Relaxed surfaces of La3Ba5Sb6 (Pc)

Miller indices refer to the conventional cell with roughly a = 8.6 Å, b = 14.6 Å, c = 8.7 Å, beta = 108.5°. A slab's termination, or an adsorbate's site, needn't be the most stable one. Unless it was free, the lattice is the bulk crystal's, which may come from another functional.

A (010) slab with Ba4 beyond the crystal's formula (14 Ba, 6 La and 12 Sb atoms), relaxed in r2SCAN+rVV10:
32
Lattice="8.6392 0 0 -2.7692 8.2986 0 0 0 32.346" pbc="T T F"
Ba 1.712 2.491 8
Ba 5.07 5.095 8.764
Ba 6.229 0.921 8.962
Ba 0.471 6.846 10.007
Sb -0.678 3.644 10.091
Sb 3.673 2.235 10.772
Sb 3.724 6.605 11.556
Ba 0.435 0.588 11.701
La 1.715 4.172 12.532
La 6.014 4.163 12.611
Ba 4.744 0.589 13.585
Sb -0.595 6.595 13.569
Sb -0.605 2.298 14.415
Ba 4.743 6.827 15.144
Sb 3.473 3.63 15.185
La 1.839 0.916 16.145
La 0.454 5.065 16.201
Ba 6.127 2.678 17.202
Sb 2.088 7.779 17.161
Sb -1.99 6.447 17.931
Sb 0.789 2.446 18.777
Ba 3.36 4.738 18.761
La 7.398 0.014 19.735
La 3.099 0.023 19.814
Ba -0.95 4.737 20.645
Sb 5.108 2.456 20.79
Sb 2.288 6.385 21.574
Ba 1.856 2.697 22.339
Sb -2.063 7.793 22.255
Ba 4.844 5.07 23.385
Ba 6.454 0.946 23.582
Ba 0.328 6.641 24.346

A (010) slab with Ba10Sb2 beyond the crystal's formula (30 Ba, 12 La and 26 Sb atoms), relaxed in r2SCAN+rVV10:
68
Lattice="8.6392 0 0 3.1009 16.5972 0 0 0 35.6916" pbc="T T F"
Ba 5.585 13.766 8.323
Ba 1.728 2.662 9.628
Ba 7.584 10.307 9.657
Sb 3.743 16.127 9.727
Ba 6.203 0.9 10.432
Ba 10.504 13.33 10.41
Ba 5.156 5.209 10.454
Ba 3.439 9.28 10.482
Sb 5.226 11.977 11.585
Sb 7.946 3.638 11.782
Ba 9.18 6.813 11.772
Ba 6.345 15.25 11.867
Sb 3.712 2.28 12.428
Sb 9.546 10.454 12.456
Ba 0.359 0.55 13.256
Sb 3.731 6.575 13.279
Sb 9.572 14.848 13.335
Ba 6.271 8.855 13.353
La 1.719 4.125 14.219
La 3.276 12.435 14.16
La 7.576 12.407 14.162
La 6.009 4.141 14.292
Sb 5.232 14.88 15.25
Ba 4.722 0.583 15.269
Sb 8.022 6.584 15.27
Ba 1.967 8.872 15.286
Sb 8.028 2.253 16.07
Sb 5.232 10.583 16.051
Ba 4.719 6.798 16.835
Ba 10.613 15.068 16.81
Sb 3.458 3.603 16.874
Sb 9.297 11.892 16.855
La 1.809 0.894 17.82
La 7.67 9.192 17.816
La 9.06 5.039 17.888
La 6.29 13.346 17.862
Sb 2.046 7.744 18.845
Sb 7.942 16.051 18.814
Ba 6.123 2.64 18.873
Ba 3.34 10.929 18.868
Sb 6.617 6.435 19.641
Sb 3.874 14.7 19.624
Sb 0.775 2.433 20.437
Ba 3.361 4.721 20.413
Sb 6.608 10.733 20.43
Ba 9.199 13.031 20.416
La 10.5 16.586 21.409
La 4.655 8.289 21.523
La 8.954 8.262 21.525
La 6.211 16.568 21.48
Ba 7.656 4.71 22.343
Sb 5.12 2.422 22.422
Sb 2.313 10.702 22.351
Ba 4.841 12.994 22.436
Sb 2.288 6.308 23.235
Sb 8.201 14.725 23.266
Ba 7.727 11.102 23.818
Ba 1.925 2.664 23.925
Sb 3.797 16.085 23.916
Sb 6.606 7.831 24.104
Ba 6.546 1.06 25.248
Ba 4.822 5.132 25.205
Ba 3.247 9.184 25.274
Ba 10.688 13.349 25.266
Ba 8.968 6.165 26.034
Sb 5.127 11.979 25.963
Ba 6.219 15.107 26.068
Ba 6.971 9.621 27.364

A (010) slab with Ba6 beyond the crystal's formula (26 Ba, 12 La and 24 Sb atoms), relaxed in r2SCAN+rVV10:
62
Lattice="8.7485 0 0 -3.2793 16.39 0 0 0 32.346" pbc="T T F"
Ba 4.57 5.804 7.993
Ba 5.911 1.839 8.807
Ba -0.219 10.427 8.85
Ba 1.684 1.888 8.922
Ba 4.254 10.173 9.086
Ba 0.346 5.595 9.944
Sb 6.443 7.735 10.035
Ba 3.11 13.81 9.997
Sb 0.43 15.842 10.111
Sb 3.68 4.013 10.749
Sb -2.403 12.225 10.816
Sb 7.854 2.566 11.549
Sb 1.77 10.775 11.581
Ba -2.798 15.75 11.646
Ba 3.16 7.572 11.716
La 6.174 5.218 12.505
La 0.107 13.437 12.548
La 4.803 1.133 12.613
La -1.256 9.344 12.621
Ba 1.806 3.507 13.57
Sb 0.425 6.661 13.555
Ba 4.493 11.691 13.617
Sb 3.203 14.865 13.573
Sb 5.096 8.02 14.411
Sb -0.91 16.236 14.416
Ba 7.729 1.537 15.135
Sb 5.089 3.752 15.173
Ba 1.669 9.708 15.151
Sb -0.956 11.935 15.185
La 3.012 6.152 16.155
La 7.386 6.152 16.191
La 1.388 14.362 16.19
La 5.762 14.362 16.156
Ba 3.355 1.537 17.211
Sb 0.715 3.752 17.173
Ba 6.043 9.708 17.195
Sb 3.419 11.935 17.161
Sb 0.722 8.02 17.935
Sb 3.464 16.236 17.93
Ba 0.119 11.691 18.729
Ba 6.18 3.507 18.776
Sb 4.799 6.661 18.791
Sb -1.171 14.865 18.773
La 0.428 1.133 19.733
La 3.119 9.344 19.725
La 1.8 5.218 19.841
La 4.481 13.437 19.798
Ba -1.214 7.572 20.63
Ba 1.576 15.75 20.7
Sb 3.48 2.566 20.797
Sb 6.145 10.775 20.765
Sb 1.971 12.225 21.53
Sb -0.694 4.013 21.597
Sb 4.804 15.842 22.235
Sb 2.069 7.735 22.311
Ba -1.265 13.81 22.349
Ba 4.721 5.595 22.402
Ba -0.121 10.173 23.26
Ba 6.058 1.888 23.424
Ba 1.537 1.839 23.539
Ba 4.156 10.427 23.496
Ba 0.195 5.804 24.353

A (010) slab with Ba6La2 beyond the crystal's formula (26 Ba, 14 La and 24 Sb atoms), relaxed in r2SCAN+rVV10:
64
Lattice="8.7485 0 0 -3.2793 16.39 0 0 0 32.346" pbc="T T F"
Ba -1.439 13.991 7.995
La 4.602 5.705 8.474
Ba 5.977 1.868 8.743
Ba -0.106 10.017 8.806
Ba 1.674 2.024 8.907
Ba 4.324 10.147 8.911
Ba 0.316 5.573 9.997
Ba 3.068 13.78 9.977
Sb 6.374 7.665 10.097
Sb 0.408 15.912 10.077
Sb -2.336 12.185 10.741
Sb 3.688 3.989 10.846
Sb 1.806 10.785 11.55
Sb 7.838 2.567 11.567
Ba 3.114 7.618 11.724
Ba -2.847 15.808 11.682
La 0.129 13.442 12.517
La 4.791 1.166 12.624
La 6.186 5.256 12.555
La -1.244 9.372 12.605
Ba 1.781 3.501 13.621
Sb 0.419 6.673 13.579
Ba 4.534 11.701 13.574
Sb 3.171 14.857 13.557
Sb 5.105 8.037 14.41
Sb -0.905 16.221 14.409
Ba 7.706 1.515 15.145
Sb 5.08 3.738 15.189
Ba 1.697 9.724 15.151
Sb -0.927 11.945 15.18
La 3.02 6.147 16.136
La 7.394 6.147 16.21
La 1.393 14.347 16.195
La 5.767 14.347 16.151
Ba 3.332 1.515 17.201
Sb 0.706 3.738 17.157
Ba 6.071 9.724 17.195
Sb 3.447 11.945 17.166
Sb 0.731 8.037 17.936
Sb 3.469 16.221 17.937
Ba 6.155 3.501 18.725
Sb 4.794 6.673 18.767
Ba 0.159 11.701 18.772
Sb -1.203 14.857 18.789
La 0.417 1.166 19.722
La 3.13 9.372 19.741
La 1.812 5.256 19.791
La 4.504 13.442 19.83
Ba -1.26 7.618 20.622
Ba 1.527 15.808 20.664
Sb 3.464 2.567 20.779
Sb 6.18 10.785 20.796
Sb -0.686 3.989 21.5
Sb 2.038 12.185 21.605
Sb 2 7.665 22.249
Ba 4.69 5.573 22.349
Sb 4.783 15.912 22.269
Ba -1.306 13.78 22.369
Ba 6.048 2.024 23.439
Ba -0.05 10.147 23.435
Ba 4.269 10.017 23.54
Ba 1.603 1.868 23.603
La 0.228 5.705 23.872
Ba 2.935 13.991 24.351

A (010) slab with Ba2La2Sb2 beyond the crystal's formula (12 Ba, 8 La and 14 Sb atoms), relaxed in r2SCAN+rVV10:
34
Lattice="8.6392 0 0 -2.7692 8.2986 0 0 0 32.6672" pbc="T T F"
Sb -2.014 8.111 8.215
La 1.71 2.652 8.525
Ba 6.245 0.932 8.932
Ba 5.078 5.146 8.88
Ba 0.521 6.838 10.109
Sb -0.678 3.619 10.285
Sb 3.699 2.227 10.923
Sb 3.709 6.546 11.745
Ba 0.403 0.489 11.796
La 1.676 4.145 12.709
La 5.985 4.132 12.78
Ba 4.735 0.548 13.728
Sb -0.607 6.556 13.739
Sb -0.606 2.249 14.555
Sb 3.47 3.594 15.344
Ba 4.75 6.792 15.32
La 1.838 0.89 16.3
La 0.453 5.039 16.367
Ba 6.134 2.643 17.347
Sb 2.085 7.743 17.323
Sb -1.99 6.399 18.112
Sb 0.777 2.407 18.928
Ba 3.35 4.697 18.939
La 4.601 8.281 19.887
La 0.292 8.294 19.958
Sb 5.094 2.397 20.922
Ba -0.981 4.639 20.871
Sb 2.314 6.376 21.745
Sb -2.062 7.768 22.382
Ba 1.906 2.688 22.559
Ba 4.86 5.082 23.735
Ba 6.463 0.996 23.787
La 0.325 6.802 24.142
Sb -0.63 3.962 24.452

A (010) slab with Ba6La2Sb4 beyond the crystal's formula (26 Ba, 14 La and 28 Sb atoms), relaxed in r2SCAN+rVV10:
68
Lattice="8.7485 0 0 -3.2793 16.39 0 0 0 32.6672" pbc="T T F"
Ba -1.21 13.928 8.092
Sb 2.276 7.523 8.233
Sb 4.964 15.874 8.195
La 4.672 5.734 8.538
Ba 5.973 1.796 8.895
Ba 1.644 1.965 8.938
Ba -0.041 9.902 8.947
Ba 4.32 10.147 9.014
Ba 3.099 13.783 10.075
Ba 0.306 5.524 10.166
Sb 6.367 7.662 10.302
Sb 0.403 15.908 10.298
Sb -2.309 12.154 10.88
Sb 3.659 4.002 10.952
Sb 1.77 10.8 11.738
Ba -2.901 15.829 11.712
Sb 7.769 2.6 11.77
Ba 3.066 7.64 11.825
La 6.131 5.279 12.723
La 0.108 13.469 12.668
La 4.765 1.189 12.783
La -1.265 9.393 12.786
Ba 1.753 3.518 13.744
Ba 4.511 11.736 13.697
Sb 3.162 14.886 13.73
Sb 0.396 6.697 13.753
Sb 5.059 8.061 14.567
Sb -0.954 16.245 14.551
Ba 7.677 1.532 15.307
Ba 1.677 9.746 15.318
Sb -0.957 11.968 15.335
Sb 5.042 3.761 15.357
La 2.988 6.167 16.296
La 5.75 14.374 16.314
La 7.363 6.167 16.371
La 1.376 14.374 16.353
Sb 0.668 3.761 17.31
Ba 6.051 9.746 17.35
Sb 3.417 11.968 17.332
Ba 3.303 1.532 17.36
Sb 0.685 8.061 18.1
Sb 3.42 16.245 18.116
Ba 6.127 3.518 18.923
Sb 4.77 6.697 18.914
Sb -1.212 14.886 18.937
Ba 0.136 11.736 18.97
La 0.391 1.189 19.884
La 1.757 5.279 19.944
La 3.11 9.393 19.881
La 4.482 13.469 19.999
Ba -1.309 7.64 20.842
Sb 3.395 2.6 20.897
Sb 6.144 10.8 20.929
Ba 1.474 15.829 20.955
Sb -0.715 4.002 21.715
Sb 2.065 12.154 21.787
Sb 1.993 7.662 22.366
Sb 4.778 15.908 22.369
Ba 4.68 5.524 22.501
Ba -1.275 13.783 22.592
Ba 6.018 1.965 23.729
Ba 4.333 9.902 23.72
Ba -0.054 10.147 23.653
Ba 1.599 1.796 23.772
La 0.298 5.734 24.129
Sb 6.651 7.523 24.434
Sb 0.59 15.874 24.472
Ba 3.165 13.928 24.575

A (010) slab with Ba2 beyond the crystal's formula (12 Ba, 6 La and 12 Sb atoms), relaxed in r2SCAN+rVV10:
30
Lattice="8.6392 0 0 -2.7692 8.2986 0 0 0 30.4896" pbc="T T F"
Ba 4.71 4.781 7.938
Ba 6.354 0.902 8.107
Ba 0.427 6.883 9.015
Sb -0.718 3.709 9.139
Sb 3.665 2.135 9.861
Sb 3.717 6.596 10.633
Ba 0.471 0.666 10.738
La 1.748 4.167 11.589
La 6.061 4.178 11.683
Sb -0.603 6.625 12.636
Ba 4.758 0.57 12.668
Sb -0.589 2.289 13.483
Ba 4.751 6.82 14.215
Sb 3.472 3.621 14.252
La 1.836 0.907 15.237
La 0.452 5.056 15.252
Sb 2.087 7.771 16.237
Ba 6.136 2.671 16.274
Sb -1.974 6.439 17.007
Ba 3.374 4.719 17.821
Sb 0.781 2.476 17.853
La 7.445 0.029 18.806
La 3.132 0.017 18.901
Ba -0.913 4.816 19.752
Sb 5.102 2.447 19.856
Sb 2.281 6.284 20.628
Sb -2.103 7.858 21.351
Ba 1.812 2.734 21.475
Ba 4.969 5.051 22.382
Ba 6.095 0.632 22.552

A (010) slab with Ba13La3Sb4 beyond the crystal's formula (48 Ba, 24 La and 46 Sb atoms), relaxed in r2SCAN+rVV10:
118
Lattice="8.7485 0 0 -3.2793 16.39 0 0 0 46.9192" pbc="T T F"
Ba -1.491 14.042 7.998
Ba 4.626 5.905 8.063
Ba 5.936 1.926 8.828
Ba -0.134 10.115 8.846
Ba 1.605 2.139 9.005
Ba 4.23 10.24 8.958
Ba 0.119 5.755 10.03
Ba 3.021 13.821 9.987
Sb 0.359 15.955 10.08
Sb -2.348 12.186 10.743
Sb 3.705 4.112 10.796
Sb 7.829 2.581 11.616
Sb 1.797 10.805 11.592
Ba 3.112 7.603 11.664
Ba -2.874 15.802 11.684
La 0.126 13.46 12.512
La 4.775 1.156 12.636
La 6.158 5.189 12.647
La -1.204 9.417 12.589
Ba 1.79 3.539 13.596
Sb 0.395 6.686 13.553
Ba 4.519 11.697 13.574
Sb 3.162 14.866 13.572
Sb 5.116 8.024 14.353
Sb -0.923 16.225 14.408
Sb -0.944 11.918 15.141
Ba 7.711 1.509 15.169
Sb 5.071 3.725 15.225
Ba 1.685 9.706 15.154
La 3.06 6.168 16.13
La 5.765 14.343 16.14
La 7.416 6.177 16.224
La 1.374 14.347 16.193
Sb 0.709 3.757 17.144
Sb 3.434 11.941 17.138
Ba 3.317 1.51 17.21
Ba 6.046 9.712 17.173
Sb 0.718 8.025 17.979
Sb 3.441 16.206 17.981
Ba 6.165 3.492 18.744
Ba 0.147 11.685 18.729
Sb 4.842 6.665 18.761
Sb -1.177 14.853 18.762
La 0.403 1.1 19.784
La 1.798 5.227 19.802
La 3.145 9.305 19.775
La 4.527 13.415 19.801
Sb 3.428 2.541 20.663
Sb 6.165 10.734 20.654
Ba -1.224 7.563 20.791
Ba 1.503 15.753 20.798
Sb -0.674 3.984 21.5
Sb 2.054 12.176 21.494
Sb 2.1 7.602 22.309
Sb 4.831 15.791 22.313
Ba 4.763 5.471 22.472
Ba -1.256 13.659 22.47
Ba 5.999 1.964 23.399
Ba -0.013 10.158 23.403
Ba 1.625 1.964 23.521
Ba 4.361 10.158 23.516
Ba 0.389 5.471 24.447
Ba 3.118 13.659 24.449
Sb 6.474 7.602 24.61
Sb 0.457 15.791 24.606
Sb 3.7 3.984 25.419
Sb -2.32 12.176 25.425
Ba 3.15 7.563 26.128
Ba -2.871 15.753 26.122
Sb 7.802 2.541 26.256
Sb 1.79 10.734 26.265
La 4.777 1.1 27.135
La 6.172 5.227 27.117
La -1.229 9.305 27.144
La 0.153 13.415 27.119
Ba 1.791 3.492 28.175
Sb 0.468 6.665 28.158
Ba 4.522 11.685 28.19
Sb 3.197 14.853 28.157
Sb 5.092 8.025 28.94
Sb -0.933 16.206 28.938
Ba 7.691 1.51 29.709
Ba 1.671 9.712 29.747
Sb 5.083 3.757 29.776
Sb -0.94 11.941 29.781
La 3.042 6.177 30.695
La 5.748 14.347 30.726
La 7.434 6.168 30.789
La 1.391 14.343 30.779
Sb 0.697 3.725 31.694
Ba 3.336 1.509 31.75
Ba 6.06 9.706 31.765
Sb 3.43 11.918 31.778
Sb 3.451 16.225 32.511
Sb 0.741 8.024 32.567
Ba 6.164 3.539 33.323
Ba 0.144 11.697 33.346
Sb -1.212 14.866 33.347
Sb 4.769 6.686 33.366
La 0.401 1.156 34.283
La 1.784 5.189 34.272
La 3.17 9.417 34.33
La 4.5 13.46 34.408
Ba 1.5 15.802 35.235
Sb 3.455 2.581 35.303
Ba -1.262 7.603 35.255
Sb 6.171 10.805 35.327
Sb -0.669 4.112 36.123
Sb 2.026 12.186 36.176
Sb 4.733 15.955 36.839
Ba 4.493 5.755 36.889
Ba -1.353 13.821 36.932
Ba 5.979 2.139 37.914
Ba -0.144 10.24 37.961
Ba 1.561 1.926 38.091
Ba 4.24 10.115 38.073
Ba 0.252 5.905 38.856
Ba 2.884 14.042 38.921

A (010) slab with Ba4Sb2 beyond the crystal's formula (14 Ba, 6 La and 14 Sb atoms), relaxed in r2SCAN+rVV10:
34
Lattice="8.6392 0 0 -2.7692 8.2986 0 0 0 32.6672" pbc="T T F"
Ba 1.696 2.708 8.109
Sb -2.088 7.954 8.206
Ba 6.299 0.898 9.017
Ba 5.102 5.077 8.954
Ba 0.468 6.884 10.133
Sb -0.67 3.644 10.316
Sb 3.696 2.238 10.911
Ba 0.429 0.537 11.741
Sb 3.707 6.556 11.756
La 1.717 4.136 12.683
La 6.016 4.134 12.786
Ba 4.729 0.562 13.713
Sb -0.618 6.585 13.743
Sb -0.605 2.247 14.563
Ba 4.738 6.807 15.304
Sb 3.462 3.6 15.351
La 1.826 0.894 16.312
La 0.441 5.044 16.356
Sb 2.078 7.749 17.316
Ba 6.123 2.657 17.363
Sb -1.99 6.397 18.104
Sb 0.767 2.436 18.924
Ba 3.345 4.712 18.954
La 4.631 8.284 19.881
La 0.332 8.285 19.984
Sb 5.091 2.407 20.911
Ba -0.956 4.686 20.926
Sb 2.312 6.387 21.756
Sb -2.054 7.793 22.351
Ba 1.853 2.734 22.535
Ba 6.486 0.928 23.713
Ba 4.914 5.047 23.65
Sb -0.704 3.805 24.461
Ba 0.311 6.857 24.559

A (010) slab with Ba13La3Sb4 beyond the crystal's formula (48 Ba, 24 La and 46 Sb atoms), relaxed in r2SCAN+rVV10:
118
Lattice="8.7485 0 0 -3.2793 16.39 0 0 0 46.9192" pbc="T T F"
Ba -1.508 14.127 8.033
Ba 4.534 5.631 8.15
Ba 6.211 1.457 8.624
Ba -0.15 10.061 8.81
Ba 4.302 10.246 8.918
Ba 1.806 2.139 9.121
Ba 0.124 5.648 9.945
Sb 6.265 7.745 10.129
Ba 3.071 13.774 10.11
Sb 0.435 15.946 10.161
Sb -2.353 12.243 10.763
Sb 7.735 2.63 11.523
Sb 1.77 10.799 11.573
Ba 3.067 7.644 11.691
Ba -2.855 15.856 11.698
La 0.097 13.446 12.545
La 6.176 5.361 12.612
La -1.267 9.416 12.625
La 4.874 1.091 12.734
Ba 1.818 3.539 13.497
Sb 0.374 6.68 13.558
Ba 4.517 11.689 13.599
Sb 3.208 14.854 13.617
Sb 5.063 8.061 14.404
Sb -0.914 16.244 14.424
Sb 5.054 3.733 15.142
Ba 7.735 1.55 15.164
Ba 1.659 9.715 15.167
Sb -0.948 11.952 15.194
La 3.023 6.161 16.112
La 5.764 14.369 16.145
La 7.378 6.172 16.214
La 1.373 14.375 16.219
Sb 0.712 3.772 17.114
Sb 3.422 11.952 17.149
Ba 3.322 1.542 17.201
Ba 6.048 9.73 17.2
Sb 0.698 8.03 17.978
Sb 3.444 16.239 17.982
Ba 6.158 3.509 18.728
Sb 4.823 6.673 18.75
Ba 0.139 11.701 18.745
Sb -1.175 14.877 18.769
La 0.404 1.121 19.785
La 1.789 5.244 19.791
La 3.129 9.316 19.772
La 4.524 13.431 19.804
Sb 3.426 2.563 20.663
Sb 6.153 10.749 20.664
Ba -1.238 7.572 20.789
Ba 1.503 15.777 20.8
Sb -0.684 3.997 21.487
Sb 2.051 12.195 21.499
Sb 2.088 7.613 22.308
Sb 4.829 15.811 22.314
Ba 4.749 5.483 22.474
Ba -1.257 13.678 22.471
Ba 5.997 1.984 23.398
Ba -0.025 10.17 23.399
Ba 1.623 1.984 23.521
Ba 4.349 10.17 23.52
Ba 0.375 5.483 24.445
Ba 3.117 13.678 24.448
Sb 6.462 7.613 24.612
Sb 0.454 15.811 24.605
Sb 3.69 3.997 25.432
Sb -2.323 12.195 25.42
Ba 3.136 7.572 26.13
Ba -2.871 15.777 26.119
Sb 7.8 2.563 26.256
Sb 1.779 10.749 26.255
La 4.778 1.121 27.134
La 6.163 5.244 27.128
La -1.245 9.316 27.147
La 0.15 13.431 27.115
Sb 3.199 14.877 28.15
Ba 1.784 3.509 28.191
Sb 0.449 6.673 28.169
Ba 4.514 11.701 28.174
Sb 5.073 8.03 28.941
Sb -0.93 16.239 28.937
Ba 7.696 1.542 29.718
Ba 1.674 9.73 29.719
Sb 5.086 3.772 29.805
Sb -0.952 11.952 29.77
La 3.004 6.172 30.705
La 5.747 14.375 30.7
La 7.398 6.161 30.808
La 1.39 14.369 30.774
Sb 3.426 11.952 31.725
Ba 3.361 1.55 31.755
Sb 0.679 3.733 31.777
Ba 6.033 9.715 31.752
Sb 0.688 8.061 32.516
Sb 3.46 16.244 32.496
Ba 0.143 11.689 33.32
Sb -1.166 14.854 33.302
Ba 6.192 3.539 33.422
Sb 4.748 6.68 33.361
La 0.5 1.091 34.185
La 1.802 5.361 34.307
La 3.107 9.416 34.294
La 4.471 13.446 34.374
Ba -1.307 7.644 35.229
Ba 1.52 15.856 35.221
Sb 6.145 10.799 35.346
Sb 3.361 2.63 35.397
Sb 2.021 12.243 36.156
Sb 1.891 7.745 36.79
Ba -1.303 13.774 36.809
Sb 4.809 15.946 36.758
Ba 4.498 5.648 36.974
Ba 6.18 2.139 37.798
Ba -0.072 10.246 38.002
Ba 4.224 10.061 38.109
Ba 1.837 1.457 38.295
Ba 0.159 5.631 38.769
Ba 2.866 14.127 38.887

A (010) slab (10 Ba, 6 La and 12 Sb atoms), relaxed in r2SCAN+rVV10:
28
Lattice="8.6392 0 0 -2.7692 8.2986 0 0 0 30.4896" pbc="T T F"
Ba 4.817 4.343 8.072
Sb -0.674 3.973 9.169
Ba 0.793 7.063 9.193
Sb 3.487 2.058 9.969
Ba 0.134 0.757 10.399
Sb 3.798 6.426 10.648
La 1.718 4.11 11.636
La 6.129 4.263 11.733
Sb -0.627 6.732 12.647
Ba 4.788 0.577 12.691
Sb -0.587 2.244 13.438
Ba 4.779 6.825 14.211
Sb 3.48 3.632 14.297
La 1.825 0.957 15.237
La 0.44 5.106 15.252
Sb 2.095 7.782 16.193
Ba 6.164 2.676 16.279
Sb -1.971 6.393 17.052
Sb 0.758 2.582 17.843
Ba 3.403 4.726 17.799
La 7.514 0.114 18.757
La 0.334 8.259 18.853
Sb 5.183 2.277 19.841
Ba -1.251 4.906 20.091
Sb 2.102 6.207 20.52
Ba 2.177 2.913 21.296
Sb -2.059 8.123 21.32
Ba 6.201 0.194 22.417

A (010) slab with Ba10 beyond the crystal's formula (30 Ba, 12 La and 24 Sb atoms), relaxed in r2SCAN+rVV10:
66
Lattice="8.7485 0 0 -3.2793 16.39 0 0 0 35.6916" pbc="T T F"
Ba -0.748 6.362 8.55
Ba -1.46 14.055 9.642
Ba 4.019 5.882 9.677
Ba 5.915 2.06 10.439
Ba 4.462 10.181 10.417
Ba -0.005 10.134 10.47
Ba 1.537 2.11 10.578
Sb 6.443 7.608 11.587
Ba 3.065 13.83 11.641
Sb 0.385 15.955 11.716
Ba 0.394 5.523 12.084
Sb -2.333 12.21 12.389
Sb 3.654 4.002 12.507
Sb 1.833 10.821 13.237
Sb 7.781 2.553 13.296
Ba 3.167 7.676 13.339
Ba -2.849 15.821 13.35
La 6.112 5.265 14.187
La -1.242 9.339 14.176
La 0.128 13.461 14.171
La 4.77 1.184 14.266
Ba 4.555 11.732 15.237
Sb 3.159 14.88 15.227
Ba 1.786 3.508 15.336
Sb 0.472 6.745 15.324
Sb 5.121 8.084 16.042
Sb -0.917 16.251 16.08
Ba 7.69 1.543 16.819
Ba 1.69 9.78 16.83
Sb -0.929 11.986 16.841
Sb 5.077 3.786 16.861
La 3.037 6.205 17.796
La 5.755 14.378 17.829
La 7.412 6.205 17.896
La 1.381 14.378 17.862
Sb 0.703 3.786 18.83
Ba 3.316 1.543 18.872
Ba 6.064 9.78 18.862
Sb 3.445 11.986 18.851
Sb 0.747 8.084 19.65
Sb 3.457 16.251 19.612
Ba 6.161 3.508 20.356
Sb 4.846 6.745 20.368
Ba 0.181 11.732 20.455
Sb -1.215 14.88 20.465
La 0.396 1.184 21.425
La 1.738 5.265 21.504
La 3.133 9.339 21.515
La 4.503 13.461 21.521
Ba 1.525 15.821 22.342
Sb 3.407 2.553 22.395
Ba -1.208 7.676 22.353
Sb 6.208 10.821 22.455
Sb -0.72 4.002 23.185
Sb 2.042 12.21 23.303
Ba 4.769 5.523 23.608
Sb 4.759 15.955 23.975
Sb 2.069 7.608 24.104
Ba -1.309 13.83 24.05
Ba 5.911 2.11 25.114
Ba 4.369 10.134 25.222
Ba 1.541 2.06 25.252
Ba 0.088 10.181 25.274
Ba -0.356 5.882 26.014
Ba 2.915 14.055 26.05
Ba 3.627 6.362 27.141

A (010) slab with Ba9LaSb6 beyond the crystal's formula (14 Ba, 4 La and 12 Sb atoms), relaxed in r2SCAN+rVV10:
30
Lattice="8.6392 0 0 -2.7692 8.2986 0 0 0 30.4368" pbc="T T F"
Ba 1.74 0.624 7.786
Ba 0.588 5.051 7.946
Ba 6.09 2.708 8.892
Sb 2.189 7.837 8.954
Sb -2.074 6.279 9.735
Sb 0.743 2.452 10.477
Ba 3.352 4.813 10.555
La 3.102 0.026 11.529
La 7.465 0.018 11.488
Sb 5.093 2.443 12.375
Ba -0.961 4.704 12.555
Sb 2.248 6.382 13.287
Sb -2.048 7.851 14.064
Ba 1.888 2.753 14.205
Ba 6.216 0.906 15.241
Ba 4.831 5.055 15.195
Ba 0.503 6.902 16.231
Sb -0.663 3.702 16.372
Sb 3.632 2.232 17.149
Ba 0.423 0.554 17.882
Sb 3.708 6.592 18.062
La 1.718 4.175 18.908
La 6.081 4.168 18.948
Ba 4.737 0.663 19.882
Sb -0.641 6.602 19.96
Sb -0.689 2.13 20.701
Sb 3.573 3.688 21.482
Ba 4.705 6.857 21.545
Ba 1.973 0.901 22.491
Ba 0.355 4.774 22.65
